Relaxed point defects in RuSi (Pm-3m)

Each is one defect in a periodic cell, named by the atoms that it adds and removes. Nearby atoms may have rearranged, and its site needn't be the most stable one. Unless it was free, the lattice is the bulk crystal's, which may come from another functional.

Ti in place of one Ru atom (Ru31Si32Ti, net moment 2.1 μB), relaxed in r2SCAN:
64
Lattice="5.8268 -5.8268 -5.8268 5.8268 5.8268 -5.8268 5.8268 5.8268 5.8268" pbc="T T T"
Ru 8.728 0 -8.728
Si 7.276 -1.456 -7.276
Si 10.204 1.449 -7.282
Si 7.276 1.456 -7.276
Ru 5.827 -2.892 -5.827
Ru 5.827 0 -5.827
Ru 8.74 0 -5.827
Ru 5.827 2.892 -5.827
Ru 8.753 2.901 -5.827
Ru 11.654 2.913 -5.827
Si 4.377 -1.456 -4.377
Si 7.276 -1.456 -4.377
Si 10.204 1.449 -4.371
Si 4.377 1.456 -4.377
Si 7.276 1.456 -4.377
Si 10.198 4.377 -4.377
Si 13.109 4.377 -4.377
Si 4.349 -4.349 -4.349
Si 4.349 4.349 -4.349
Si 7.305 4.349 -4.349
Ru 2.913 -2.913 -2.913
Ru 5.827 -2.901 -2.901
Ru 2.926 0 -2.926
Ru 5.827 0 -2.913
Ru 8.728 0 -2.926
Ru 2.913 2.913 -2.913
Ru 5.827 2.901 -2.901
Ru 8.74 2.913 -2.913
Ru 11.654 2.926 -2.926
Ru 5.827 5.827 -2.892
Ru 8.753 5.827 -2.901
Ru 11.654 5.827 -2.913
Si 1.478 -1.478 -1.478
Si 1.478 1.478 -1.478
Si 10.175 1.478 -1.478
Si 4.377 4.377 -1.456
Si 7.276 4.377 -1.456
Si 7.276 7.276 -1.456
Si 4.371 -1.449 -1.449
Si 7.282 -1.449 -1.449
Si 4.371 1.449 -1.449
Si 7.282 1.449 -1.449
Si 10.204 4.371 -1.449
Si 10.204 7.282 -1.449
Ti 0 0 0
Ru 2.934 0 0
Ru 5.827 0 0
Ru 8.719 0 0
Ru 2.926 2.926 0
Ru 5.827 2.913 0
Ru 8.728 2.926 0
Ru 5.827 5.827 0
Ru 8.74 5.827 0
Ru 8.728 8.728 0
Si 4.371 1.449 1.449
Si 7.282 1.449 1.449
Si 1.478 1.478 1.478
Si 4.377 4.377 1.456
Si 7.276 4.377 1.456
Si 7.276 7.276 1.456
Ru 2.913 2.913 2.913
Ru 5.827 2.901 2.901
Ru 5.827 5.827 2.892
Si 4.349 4.349 4.349

Ti in place of one Si atom (Ru32Si31Ti), relaxed in r2SCAN:
64
Lattice="5.8268 -5.8268 -5.8268 5.8268 5.8268 -5.8268 5.8268 5.8268 5.8268" pbc="T T T"
Ru 8.741 0.004 -8.741
Si 7.288 1.459 -7.282
Si 10.192 1.459 -7.273
Ru 5.833 0.004 -5.823
Ru 8.742 0.004 -5.824
Ru 5.832 2.913 -5.824
Ru 8.742 2.913 -5.824
Ru 11.659 2.914 -5.823
Si 4.392 -4.368 -4.369
Si 7.287 -1.472 -4.369
Si 4.374 1.459 -4.369
Si 7.288 1.459 -4.369
Si 10.201 1.459 -4.368
Si 7.287 4.39 -4.369
Si 10.21 4.364 -4.369
Si 13.115 4.372 -4.368
Ru 2.915 -2.913 -2.914
Ru 5.804 -2.886 -2.886
Ru 2.915 0.004 -2.914
Ru 5.832 0.004 -2.914
Ru 8.742 0.004 -2.914
Ru 2.915 2.914 -2.914
Ru 5.832 2.913 -2.914
Ru 8.742 2.913 -2.914
Ru 11.659 2.914 -2.914
Ru 5.804 5.803 -2.886
Ru 8.77 5.803 -2.886
Ru 11.659 5.831 -2.914
Si 4.374 -1.454 -1.455
Si 4.383 1.459 -1.464
Si 7.288 1.459 -1.455
Si 10.192 1.459 -1.464
Si 4.374 4.372 -1.455
Si 10.201 4.372 -1.455
Si 13.114 4.381 -1.464
Si 7.287 7.286 -1.473
Si 7.288 -1.445 -1.446
Si 1.461 1.459 -1.438
Si 7.287 4.363 -1.446
Si 10.21 7.286 -1.446
Ru 2.943 -0.024 -0.025
Ru 5.832 0.004 0.003
Ru 8.741 0.004 0.003
Ru 2.943 2.941 -0.025
Ru 5.833 2.914 0.003
Ru 8.741 2.914 0.003
Ru 11.631 2.941 -0.025
Ru 5.833 5.831 0.003
Ru 8.742 5.831 0.003
Ru 8.742 8.74 0.003
Ti 1.46 1.459 1.458
Si 4.356 1.459 1.458
Si 7.287 1.459 1.458
Si 4.383 4.381 1.458
Si 7.288 4.372 1.458
Si 10.192 4.381 1.458
Si 7.288 7.286 1.458
Si 10.192 10.19 1.458
Ru 2.943 2.941 2.941
Ru 5.833 2.914 2.913
Ru 5.832 5.831 2.912
Si 4.374 4.373 4.372
Si 7.288 4.363 4.362
Ru 5.804 5.803 5.802
